Relaxed structures: Fm-3m Ag(100) on Fm-3m SrS(100)

2 cells of Ag(100) on 1 of SrS(100), with [010] along [011]; the film is strained by +4.3% and +4.3% in the plane and −6.2% along its normal. The learned potential PET-MAD placed the film on the substrate, for up to three pairs of terminations. DFT then relaxed up to 6 Å on each side of the interface, with the rest of the substrate held and the rest of the film rigid, and the same atoms of each slab alone.

The interface (Ag12S6Sr6), relaxed in r2SCAN+rVV10:
24
Lattice="4.2603 0 0 0 4.2603 0 0 0 40.96" pbc="T T F"
S 0.004 0.003 6.755
Sr 2.134 2.133 6.8
Sr 0.005 0.004 9.742
S 2.133 2.134 9.758
S 0 0 12.764
Sr 2.13 2.13 12.764
Sr 0 0 15.777
S 2.13 2.13 15.777
Sr 2.135 2.128 18.794
S 0.004 4.258 18.791
S 2.14 2.127 21.791
Sr 0.005 4.253 21.786
Ag 2.226 2.184 24.513
Ag 0.099 0.059 24.861
Ag 2.23 0.053 26.584
Ag 0.096 2.189 26.585
Ag 0.101 0.057 28.468
Ag 2.228 2.185 28.461
Ag 2.229 0.055 30.383
Ag 0.099 2.186 30.383
Ag 0.096 0.055 32.308
Ag 2.226 2.185 32.308
Ag 2.224 0.056 34.179
Ag 0.094 2.186 34.179

The strained slab of Fm-3m Ag(100) alone (Ag12), relaxed in r2SCAN+rVV10:
12
Lattice="4.2603 0 0 0 4.2603 0 0 0 23.04" pbc="T T F"
Ag 0.098 0.059 6.779
Ag 2.228 2.189 6.779
Ag 2.228 0.059 8.648
Ag 0.098 2.189 8.648
Ag 0.099 0.058 10.536
Ag 2.229 2.189 10.536
Ag 2.23 0.058 12.472
Ag 0.1 2.188 12.472
Ag 0.097 0.057 14.397
Ag 2.227 2.188 14.397
Ag 2.225 0.059 16.268
Ag 0.095 2.189 16.268
